Relaxed structures from a DFT study of Si on Hf's site near the interface of amorphous HfO2 on amorphous InGaZnO4

They can include metastable forms and reference structures, such as a clean host or a free molecule. Learned potentials proposed many of the starting structures, and made any amorphous part.

A periodic cell (Ga20Hf39In20O160SiZn20, charge +1, net moment 1 μB), relaxed in r2SCAN:
260
Lattice="11 0 0 0 11 0 0 0 26.3517" pbc="T T T"
In 1.567 9.386 0.048
O 6.048 8.419 0.133
O 5.156 0.114 0.426
O 4.415 5.744 0.425
O 3.355 8.33 0.608
Ga 0.837 4.259 0.755
O 10.308 5.43 0.824
Zn 5.259 2.042 0.978
In 9.044 2.473 1.05
O 0.168 7.908 1.178
O 7.661 9.814 1.553
O 7.211 5.475 1.739
Zn 6.974 7.574 1.665
In 9.724 9.489 1.835
In 4.751 9.587 1.762
O 0.727 10.335 1.787
In 1.88 1.08 1.927
O 1.85 5.435 1.934
O 6.848 2.509 2.076
Zn 7.271 0.576 2.177
O 3.718 2.173 2.187
O 0.961 2.964 2.153
In 3.663 6.613 2.182
Ga 9.021 5.598 2.316
O 8.768 7.496 2.391
Ga 0.747 6.825 2.545
O 9.194 1.013 2.748
O 9.248 3.777 2.783
O 5.334 7.815 2.792
O 3.187 10.508 2.82
Zn 2.929 3.793 2.895
Zn 6.227 4.165 2.903
O 2.063 7.891 3.164
O 4.539 4.872 3.439
O 5.839 10.925 3.414
Ga 1.616 9.661 3.575
Zn 4.202 0.965 3.733
O 10.515 6.004 3.667
In 0.142 3.925 3.888
O 10.371 9.316 3.915
Zn 8.305 2.466 4.041
O 1.216 0.634 4.099
In 10.194 0.365 4.612
O 2.033 4.063 4.628
O 7.698 6.021 4.555
In 9.137 7.657 4.572
In 5.802 7.203 4.755
O 3.704 6.822 4.949
Ga 6.812 10.41 4.872
O 6.765 3.285 4.957
O 7.287 8.687 4.985
O 10.177 2.674 5.231
O 8.178 0.666 5.295
O 3.724 1.762 5.405
O 2.097 9.473 5.436
In 3.699 4.814 5.567
Ga 7.276 4.812 5.876
In 2.02 0.633 6.113
Zn 5.418 2.164 6.083
Ga 3.01 8.025 6.106
O 5.66 5.6 6.321
O 5.946 0.106 6.352
O 9.919 7.552 6.512
O 10.968 10.75 6.513
O 4.766 8.472 6.722
Zn 0.413 8.814 6.812
Ga 10.616 3.074 6.991
Ga 7.726 0.973 7.138
O 0.076 4.793 7.428
O 8.352 4.882 7.376
O 1.834 7.446 7.382
Ga 4.864 10.136 7.499
O 0.991 1.939 7.623
O 3.297 4.502 7.588
Ga 9.754 6.115 7.604
O 6.468 2.281 7.688
Zn 5.558 6.96 7.736
O 3.135 10.738 7.732
O 9.186 2.169 7.798
Zn 1.757 5.623 8.08
O 8.46 10.591 8.1
In 10.399 0.4 8.466
O 7.206 7.255 8.692
In 7.787 3.485 8.934
O 0.591 9.544 8.851
O 5.753 10.421 9.057
Zn 2.019 2.276 9.182
Ga 4.195 4.532 9.275
O 4.513 6.442 9.265
O 10.251 6.69 9.34
In 7.557 9.178 9.274
Ga 2.372 10.001 9.279
Zn 5.485 1.393 9.456
O 3.928 2.67 9.563
O 6.09 4.471 10.018
O 3.647 8.906 10
O 2.396 5.398 10.105
Ga 10.891 8.344 10.092
O 2.144 0.47 10.307
O 7.167 1.959 10.271
O 10.085 0.94 10.432
Ga 3.152 7.142 10.543
O 9.035 3.974 10.572
In 6.323 6.588 10.565
O 9.266 9.042 10.619
Ga 9.63 5.699 10.786
O 1.325 2.757 10.958
O 1.397 7.913 11.075
O 6.48 8.765 11.099
Ga 4.915 9.839 11.116
O 5.058 0.667 11.328
In 8.292 0.64 11.36
Zn 0.64 0.608 11.58
In 3.383 1.833 11.591
Ga 1.701 4.413 11.632
O 8.175 6.428 11.627
Zn 6.733 3.318 11.708
O 0.004 5.222 11.905
O 4.537 6.745 11.882
O 3.486 3.916 12.138
In 9.865 3.215 12.421
In 8.571 8.441 12.564
O 0.274 9.947 12.572
O 4.217 9.404 12.789
O 7.917 2.162 12.883
Ga 4.448 5.228 12.888
Ga 1.055 8.326 12.965
O 8.059 10.498 13.032
O 6.171 4.521 13.138
O 10.763 1.55 13.212
O 2.635 1.006 13.34
O 2.014 6.694 13.443
O 10.386 7.481 13.35
Zn 5.509 8.244 13.489
O 1.171 3.909 13.59
Zn 7.754 5.778 13.684
O 7.207 7.612 13.85
O 9.389 4.587 13.965
Zn 10.257 10.707 13.959
Hf 0.222 5.72 14.11
Zn 3.27 10.312 14.158
Hf 1.415 2.119 14.466
Hf 7.411 0.966 14.619
O 4.25 5.517 14.716
O 1.84 8.852 14.746
O 5.641 2.253 15.059
Hf 2.983 7.134 15.268
O 4.707 8.213 15.33
Hf 5.665 4.234 15.383
O 8.953 10.872 15.395
O 0.654 0.305 15.527
O 7.342 5.195 15.643
O 8.422 2.352 15.717
O 6.08 10.831 15.725
O 2.867 2.615 15.847
O 1.64 5.655 15.818
O 0.088 2.779 15.946
O 10.188 6.02 15.888
O 3.34 10.725 16.064
Hf 9.177 4.269 16.158
Hf 4.505 1.263 16.512
Hf 9.984 1.145 16.577
Hf 1.302 9.736 16.717
Hf 5.837 9.045 16.773
O 7.511 8.046 16.948
O 2.388 7.855 17.143
O 10.787 8.27 17.131
O 5.386 4.292 17.323
Hf 0.576 6.414 17.416
Hf 1.748 3.355 17.476
O 10.864 4.348 17.639
O 10.472 10.61 17.849
O 8.29 4.626 17.932
O 5.073 7.417 17.912
O 5.845 1.47 18.027
Hf 6.735 6.125 18.138
Hf 9.041 8.754 18.164
O 9.313 1.972 18.309
O 3.458 2.276 18.257
O 2.248 10.277 18.359
O 2.096 5.145 18.534
O 5.094 9.928 18.531
O 7.949 10.402 18.566
O 1.012 2.015 18.709
Hf 3.534 8.506 19.004
Hf 5.215 3.224 19.122
O 8.099 7.197 19.219
Hf 9.777 3.785 19.259
O 10.57 6.165 19.289
Hf 6.297 0.263 19.721
Hf 9.649 0.416 19.662
Hf 2.532 0.851 19.682
O 5.813 5.312 19.683
O 1.665 7.78 19.703
O 9.977 8.959 20.024
O 6.831 2.505 20.149
Hf 1.386 5.789 20.346
O 4.538 1.256 20.362
O 8.594 4.788 20.5
O 2.931 9.931 20.648
O 0.478 0.2 20.654
O 0.375 4.062 20.696
O 4.265 7.62 20.657
O 9.605 2.24 20.782
O 4.156 3.817 20.754
O 8.091 0.139 20.941
Hf 9.272 6.669 20.885
Hf 0.822 9.123 21.086
O 2.244 1.982 21.419
O 5.95 9.906 21.454
Hf 4.678 5.717 21.551
Hf 7.568 3.512 21.73
Hf 0.345 2.317 21.803
O 0.156 6.99 21.759
O 2.579 5.873 21.922
O 7.967 7.825 21.891
Hf 4.141 2.34 22.264
O 6.521 5.186 22.259
Hf 4.122 9.193 22.267
Hf 7.75 9.752 22.393
O 2.101 8.589 22.618
O 10.245 9.576 22.695
O 4.023 0.225 22.839
O 6.158 2.379 22.825
O 8.954 5.527 22.85
O 5.103 7.391 23.085
O 4.196 4.273 23.182
O 8.657 2.857 23.328
O 0.275 0.906 23.494
O 0.418 3.403 23.506
Hf 7.25 6.686 23.539
Hf 1.513 6.831 23.478
O 8.627 0.072 23.902
Si 10.235 10.686 23.874
O 7.242 8.721 24.134
O 3.239 2.145 24.228
Hf 9.653 4.376 24.359
O 6.18 0.22 24.491
O 3.95 9.298 24.515
Hf 7.217 2.004 24.598
O 0.125 5.754 24.607
O 3.043 6.258 24.641
Hf 4.154 0.259 24.846
Hf 1.314 2.139 24.925
O 5.888 5.816 24.871
O 0.824 8.094 24.957
Hf 4.042 4.382 25.14
O 8.512 6.269 25.21
Hf 4.559 7.443 25.317
O 10.732 10.482 25.437
O 5.531 2.938 25.607
O 8.205 3.612 25.716
Hf 7.328 9.982 25.797
O 2.213 3.749 25.944
Hf 10.258 7.139 25.868
O 2.243 0.507 26.027
O 9.229 8.997 26.001
O 10.751 2.881 26.085
O 7.95 0.983 26.304
Zn 6.978 5.061 26.253

A periodic cell (Ga20Hf39In20O160SiZn20, charge +2), relaxed in r2SCAN:
260
Lattice="11 0 0 0 11 0 0 0 26.3517" pbc="T T T"
O 6.056 8.418 0.137
In 1.631 9.327 0.118
O 5.209 0.061 0.408
O 4.445 5.706 0.424
O 3.391 8.282 0.63
Ga 0.848 4.24 0.798
O 10.329 5.414 0.8
Zn 5.291 2.014 0.958
In 9.027 2.466 1.048
O 0.123 7.93 1.188
O 7.727 9.836 1.467
Zn 6.96 7.465 1.605
O 7.215 5.408 1.722
In 4.782 9.545 1.78
O 0.714 10.343 1.754
In 1.871 1.071 1.934
O 1.847 5.455 1.939
In 9.728 9.507 1.909
O 6.876 2.474 2.061
Zn 7.303 0.549 2.223
O 3.74 2.129 2.155
O 1.031 2.978 2.211
In 3.684 6.556 2.204
Ga 9.026 5.579 2.281
O 8.747 7.48 2.356
Ga 0.748 6.839 2.546
O 9.22 0.976 2.756
O 9.279 3.763 2.775
O 5.361 7.765 2.783
O 3.195 10.489 2.784
Zn 2.951 3.728 2.938
Zn 6.259 4.122 2.955
O 2.067 7.904 3.144
O 4.544 4.824 3.442
O 5.861 10.873 3.408
O 10.509 6.008 3.65
Ga 1.65 9.658 3.603
Zn 4.222 0.93 3.713
In 0.155 3.945 3.916
O 10.381 9.293 3.941
O 1.23 0.599 4.095
Zn 8.358 2.458 4.07
O 7.701 6 4.548
In 10.21 0.347 4.643
In 9.141 7.622 4.574
O 2.044 4.058 4.656
In 5.819 7.197 4.761
O 6.783 3.276 4.935
O 3.716 6.816 4.925
Ga 6.826 10.392 4.894
O 7.307 8.672 4.98
O 10.191 2.662 5.233
O 8.187 0.657 5.301
O 3.738 1.738 5.374
O 2.148 9.473 5.44
In 3.708 4.818 5.583
Ga 7.282 4.797 5.879
In 2.044 0.62 6.125
Zn 5.418 2.146 6.082
Ga 3.03 8.008 6.106
O 5.668 5.591 6.319
O 5.947 0.092 6.354
O 9.926 7.531 6.512
O 10.996 10.726 6.521
O 4.787 8.451 6.72
Zn 0.42 8.787 6.833
Ga 10.625 3.06 7.004
Ga 7.733 0.963 7.15
O 0.082 4.782 7.426
O 8.358 4.864 7.375
O 1.844 7.423 7.365
Ga 4.874 10.114 7.508
O 1.003 1.925 7.62
O 3.306 4.494 7.597
Ga 9.756 6.101 7.613
O 6.476 2.28 7.672
Zn 5.57 6.941 7.748
O 3.151 10.727 7.743
O 9.195 2.153 7.802
Zn 1.76 5.607 8.092
O 8.471 10.569 8.088
In 10.407 0.379 8.472
O 7.219 7.237 8.698
In 7.79 3.476 8.938
O 0.601 9.523 8.853
O 5.769 10.412 9.058
Zn 2.019 2.263 9.19
Ga 4.196 4.52 9.289
O 4.519 6.429 9.274
O 10.261 6.676 9.345
In 7.568 9.163 9.277
Ga 2.379 9.99 9.288
Zn 5.481 1.38 9.461
O 3.93 2.657 9.566
O 6.093 4.458 10.031
O 3.658 8.893 9.997
O 2.397 5.39 10.111
Ga 10.897 8.331 10.101
O 2.143 0.459 10.312
O 7.167 1.946 10.261
O 10.087 0.926 10.431
O 9.035 3.966 10.573
In 6.327 6.578 10.573
Ga 3.157 7.133 10.552
O 9.272 9.029 10.621
Ga 9.63 5.691 10.791
O 1.328 2.745 10.964
O 1.405 7.907 11.083
O 6.486 8.755 11.102
Ga 4.921 9.829 11.119
O 5.061 0.657 11.331
In 8.291 0.635 11.357
Zn 0.638 0.6 11.585
In 3.385 1.823 11.597
Ga 1.699 4.403 11.639
O 8.177 6.418 11.634
Zn 6.728 3.315 11.707
O 0 5.21 11.914
O 4.54 6.737 11.891
O 3.488 3.908 12.138
In 9.852 3.213 12.43
In 8.568 8.433 12.563
O 0.272 9.941 12.578
O 4.212 9.392 12.787
O 7.903 2.158 12.879
Ga 4.447 5.217 12.893
Ga 1.051 8.319 12.971
O 8.068 10.495 13.031
O 10.747 1.544 13.215
O 6.173 4.517 13.153
O 2.628 0.998 13.343
O 10.383 7.471 13.353
O 2.009 6.683 13.451
Zn 5.503 8.226 13.481
O 1.168 3.902 13.597
Zn 7.754 5.778 13.698
O 7.204 7.61 13.855
Zn 10.227 10.698 13.948
O 9.379 4.582 13.979
Hf 0.217 5.713 14.116
Zn 3.262 10.301 14.149
Hf 1.401 2.107 14.462
Hf 7.396 0.967 14.614
O 4.244 5.505 14.722
O 1.835 8.842 14.749
O 5.627 2.252 15.059
Hf 2.979 7.122 15.269
O 4.702 8.202 15.326
Hf 5.667 4.231 15.381
O 8.93 10.866 15.398
O 0.635 0.298 15.526
O 8.408 2.353 15.71
O 7.336 5.205 15.674
O 6.059 10.831 15.717
O 2.852 2.6 15.849
O 1.638 5.646 15.832
O 10.184 6.017 15.897
O 0.078 2.773 15.952
O 3.321 10.712 16.06
Hf 9.173 4.265 16.169
Hf 4.483 1.255 16.5
Hf 9.967 1.14 16.566
Hf 1.302 9.736 16.706
Hf 5.829 9.043 16.757
O 7.503 8.044 16.93
O 2.389 7.854 17.147
O 10.786 8.27 17.132
O 5.371 4.306 17.324
Hf 0.576 6.415 17.42
Hf 1.736 3.35 17.474
O 10.863 4.348 17.64
O 5.072 7.422 17.918
O 10.456 10.613 17.855
O 5.825 1.484 18.015
O 8.292 4.623 17.954
Hf 6.731 6.12 18.117
Hf 9.029 8.76 18.138
O 9.309 1.991 18.297
O 3.438 2.271 18.257
O 2.229 10.286 18.361
O 2.096 5.132 18.546
O 5.076 9.939 18.514
O 7.935 10.408 18.545
O 0.998 2.029 18.739
Hf 3.531 8.509 18.991
Hf 5.187 3.237 19.11
O 8.101 7.193 19.193
Hf 9.784 3.806 19.268
O 10.58 6.135 19.306
Hf 9.63 0.442 19.638
Hf 6.273 0.279 19.684
Hf 2.514 0.858 19.684
O 5.82 5.308 19.686
O 1.664 7.77 19.698
O 9.966 8.895 20.016
O 6.81 2.519 20.124
O 4.519 1.271 20.366
Hf 1.389 5.774 20.352
O 8.621 4.817 20.533
O 2.915 9.931 20.639
O 0.442 0.197 20.67
O 0.387 4.048 20.74
O 4.26 7.63 20.657
O 9.595 2.245 20.77
O 4.134 3.831 20.754
O 8.062 0.148 20.902
Hf 9.271 6.726 20.869
Hf 0.814 9.113 21.053
O 5.905 9.932 21.434
O 2.222 1.963 21.459
Hf 4.689 5.73 21.545
Hf 7.532 3.542 21.686
Hf 0.319 2.306 21.813
O 0.162 7.005 21.765
O 2.586 5.9 21.932
O 7.913 7.842 21.869
Hf 4.127 2.352 22.262
O 6.527 5.215 22.271
Hf 4.102 9.194 22.255
Hf 7.7 9.768 22.342
O 2.079 8.622 22.615
O 10.15 9.579 22.655
O 3.974 0.227 22.849
O 6.145 2.402 22.814
O 8.962 5.608 22.882
O 5.1 7.413 23.09
O 4.189 4.283 23.174
O 8.657 2.915 23.272
O 0.389 3.375 23.537
Hf 1.532 6.863 23.465
O 0.246 0.856 23.605
Hf 7.258 6.732 23.559
O 8.553 0.171 23.803
Si 10.123 10.7 23.8
O 7.244 8.795 24.141
O 3.28 2.178 24.287
Hf 9.652 4.418 24.316
O 6.125 0.304 24.489
Hf 7.246 2.047 24.55
O 3.946 9.281 24.523
O 0.161 5.764 24.61
O 3.042 6.256 24.654
Hf 4.108 0.243 24.836
O 5.918 5.847 24.872
Hf 1.315 2.15 24.95
O 0.849 8.134 24.969
Hf 4.005 4.376 25.128
O 8.539 6.432 25.226
Hf 4.574 7.428 25.314
O 10.417 10.278 25.422
O 5.601 3.054 25.662
O 8.253 3.653 25.678
O 9.419 9.264 25.831
Hf 7.212 10.067 25.778
Hf 10.304 7.114 25.852
O 2.194 0.455 25.992
O 2.197 3.761 25.954
O 7.96 1.016 26.241
O 10.798 2.787 26.179
Zn 6.79 4.872 26.287

A periodic cell (Ga20Hf39In20O160SiZn20), relaxed in r2SCAN:
260
Lattice="11 0 0 0 11 0 0 0 26.3517" pbc="T T T"
In 1.575 9.449 0.005
O 6.036 8.375 0.145
O 5.25 0.074 0.436
O 4.392 5.674 0.428
O 3.338 8.307 0.603
Ga 0.815 4.195 0.711
O 10.291 5.398 0.799
Zn 5.218 2.004 0.998
In 9.013 2.46 1.052
O 0.188 7.871 1.177
O 7.646 9.776 1.608
Zn 6.985 7.603 1.694
In 4.736 9.568 1.745
O 7.204 5.485 1.751
In 9.725 9.439 1.818
O 0.717 10.318 1.78
In 1.906 1.062 1.94
O 1.847 5.382 1.908
O 6.817 2.501 2.071
O 0.915 2.917 2.128
Zn 7.24 0.554 2.158
In 3.648 6.609 2.153
O 3.728 2.168 2.252
Ga 9.026 5.576 2.3
O 8.777 7.467 2.421
Ga 0.75 6.777 2.529
O 9.158 1.018 2.77
O 9.222 3.762 2.785
O 5.314 7.801 2.798
O 3.187 10.473 2.847
Zn 2.922 3.806 2.876
Zn 6.203 4.161 2.866
O 2.058 7.843 3.178
O 4.539 4.881 3.449
O 5.832 10.917 3.436
Ga 1.598 9.622 3.564
O 10.521 5.965 3.662
Zn 4.197 0.934 3.769
In 0.131 3.885 3.864
O 10.38 9.295 3.915
Zn 8.274 2.442 4.029
O 1.211 0.614 4.101
In 10.185 0.349 4.595
O 2.023 4.039 4.615
O 7.688 5.999 4.574
In 9.134 7.632 4.572
In 5.79 7.162 4.743
Ga 6.811 10.382 4.876
O 6.76 3.249 4.982
O 3.696 6.8 4.987
O 7.274 8.655 4.996
O 10.172 2.658 5.232
O 8.178 0.631 5.311
O 3.713 1.742 5.437
O 2.07 9.442 5.442
In 3.685 4.785 5.566
Ga 7.267 4.785 5.883
In 2.004 0.61 6.11
Zn 5.417 2.142 6.09
Ga 3.002 8.011 6.125
O 5.649 5.565 6.336
O 5.947 0.086 6.363
O 9.918 7.538 6.511
O 10.953 10.744 6.512
O 4.755 8.463 6.74
Zn 0.406 8.808 6.799
Ga 10.613 3.063 6.984
Ga 7.725 0.956 7.138
O 0.071 4.78 7.438
O 8.347 4.871 7.383
O 1.825 7.443 7.409
Ga 4.857 10.127 7.507
O 0.984 1.927 7.626
O 3.28 4.482 7.593
Ga 9.75 6.103 7.602
O 6.464 2.258 7.705
Zn 5.561 6.947 7.726
O 3.126 10.724 7.734
O 9.182 2.161 7.799
Zn 1.75 5.615 8.084
O 8.457 10.588 8.122
In 10.398 0.398 8.468
O 7.204 7.247 8.693
In 7.788 3.473 8.937
O 0.584 9.545 8.854
O 5.746 10.41 9.067
Zn 2.027 2.272 9.171
Ga 4.196 4.525 9.268
O 4.511 6.435 9.258
O 10.245 6.689 9.337
In 7.554 9.167 9.28
Ga 2.365 9.991 9.281
Zn 5.491 1.385 9.455
O 3.932 2.663 9.561
O 6.09 4.465 10.01
O 3.646 8.9 10.001
O 2.394 5.395 10.103
Ga 10.887 8.34 10.088
O 2.149 0.465 10.307
O 7.169 1.954 10.283
O 10.085 0.942 10.436
Ga 3.151 7.136 10.537
O 9.042 3.971 10.566
In 6.319 6.579 10.564
O 9.265 9.039 10.625
Ga 9.631 5.696 10.783
O 1.328 2.754 10.947
O 1.397 7.916 11.069
O 6.479 8.757 11.101
Ga 4.917 9.835 11.112
O 5.061 0.664 11.329
In 8.297 0.63 11.368
Zn 0.646 0.617 11.579
In 3.387 1.832 11.586
Ga 1.704 4.408 11.627
O 8.175 6.424 11.623
Zn 6.725 3.304 11.713
O 0.011 5.225 11.895
O 4.534 6.742 11.873
O 3.492 3.915 12.128
In 9.871 3.21 12.412
In 8.578 8.442 12.572
O 0.279 9.956 12.571
O 4.221 9.404 12.789
O 7.929 2.159 12.886
Ga 4.444 5.229 12.887
Ga 1.064 8.336 12.961
O 8.053 10.494 13.04
O 6.163 4.515 13.121
O 10.782 1.56 13.213
O 2.644 1.015 13.338
O 10.395 7.486 13.338
O 2.022 6.708 13.437
Zn 5.517 8.254 13.5
O 1.189 3.917 13.579
Zn 7.748 5.766 13.659
O 7.21 7.606 13.847
O 9.403 4.589 13.947
Zn 10.289 10.72 13.974
Hf 0.233 5.725 14.098
Zn 3.287 10.324 14.16
Hf 1.436 2.134 14.473
Hf 7.429 0.971 14.63
O 4.255 5.531 14.712
O 1.847 8.868 14.742
O 5.657 2.262 15.068
Hf 2.986 7.15 15.27
O 4.714 8.226 15.336
Hf 5.658 4.242 15.397
O 8.981 10.891 15.397
O 0.676 0.327 15.529
O 7.347 5.181 15.594
O 8.441 2.362 15.72
O 6.105 10.838 15.733
O 2.885 2.646 15.845
O 1.641 5.664 15.806
O 0.103 2.805 15.942
O 10.187 6.036 15.863
Hf 9.175 4.287 16.137
O 3.363 10.75 16.055
Hf 4.52 1.282 16.528
Hf 10.006 1.165 16.592
Hf 1.305 9.747 16.721
Hf 5.852 9.056 16.785
O 7.525 8.061 16.968
O 2.385 7.867 17.136
O 10.783 8.294 17.11
O 5.399 4.295 17.334
Hf 0.56 6.436 17.4
Hf 1.751 3.388 17.474
O 10.845 4.372 17.642
O 10.488 10.624 17.846
O 8.272 4.651 17.901
O 5.074 7.423 17.91
O 5.856 1.472 18.043
Hf 6.725 6.146 18.187
Hf 9.057 8.766 18.196
O 9.3 1.967 18.315
O 3.464 2.299 18.256
O 2.28 10.287 18.339
O 2.082 5.183 18.523
O 5.12 9.929 18.541
O 7.963 10.415 18.592
O 1.009 2.036 18.675
Hf 3.548 8.524 19.014
Hf 5.227 3.22 19.15
Hf 9.73 3.784 19.236
O 10.547 6.274 19.251
O 8.072 7.232 19.264
Hf 9.675 0.417 19.694
Hf 2.532 0.858 19.672
O 5.788 5.325 19.699
O 1.666 7.83 19.697
Hf 6.323 0.269 19.754
O 9.981 9.034 20.036
O 6.85 2.514 20.172
Hf 1.381 5.869 20.331
O 4.548 1.259 20.359
O 8.538 4.795 20.456
O 0.54 0.188 20.571
O 0.311 4.182 20.641
O 2.967 9.944 20.645
O 4.255 7.602 20.652
O 9.633 2.269 20.781
O 4.168 3.813 20.776
Hf 9.268 6.639 20.893
O 8.121 0.145 20.989
Hf 0.831 9.165 21.102
O 2.248 2.034 21.357
O 5.984 9.879 21.449
Hf 4.643 5.706 21.573
Hf 0.378 2.474 21.786
Hf 7.583 3.528 21.781
O 0.146 7.003 21.751
O 2.549 5.864 21.928
O 8.028 7.821 21.938
Hf 4.112 2.315 22.283
O 6.482 5.18 22.271
Hf 4.136 9.2 22.28
Hf 7.76 9.749 22.444
O 2.128 8.59 22.617
O 10.375 9.563 22.722
O 4.099 0.208 22.83
O 6.146 2.391 22.832
O 8.916 5.424 22.822
O 5.066 7.38 23.094
O 0.164 1.012 23.222
O 4.133 4.223 23.224
O 8.631 2.823 23.381
O 0.396 3.432 23.539
Hf 7.25 6.653 23.546
Hf 1.487 6.849 23.49
Si 10.342 10.729 23.849
O 8.711 10.968 23.972
O 3.049 1.984 24.129
O 7.213 8.675 24.144
Hf 9.651 4.342 24.41
O 6.24 0.165 24.457
O 3.962 9.317 24.537
Hf 7.173 1.985 24.622
O 0.073 5.799 24.566
O 3.003 6.249 24.669
Hf 4.205 0.29 24.861
Hf 1.164 1.868 24.918
O 5.87 5.811 24.873
O 0.788 8.143 24.952
Hf 3.937 4.35 25.178
O 8.503 6.219 25.188
Hf 4.555 7.438 25.303
O 0.159 10.875 25.27
O 5.364 2.763 25.549
O 8.111 3.596 25.748
Hf 7.382 9.925 25.823
O 2.165 3.613 25.925
Hf 10.229 7.176 25.87
O 10.668 2.868 26.039
O 9.183 8.925 26.062
O 2.452 0.53 26.187
O 7.953 0.952 26.32
Zn 6.984 5.125 26.257
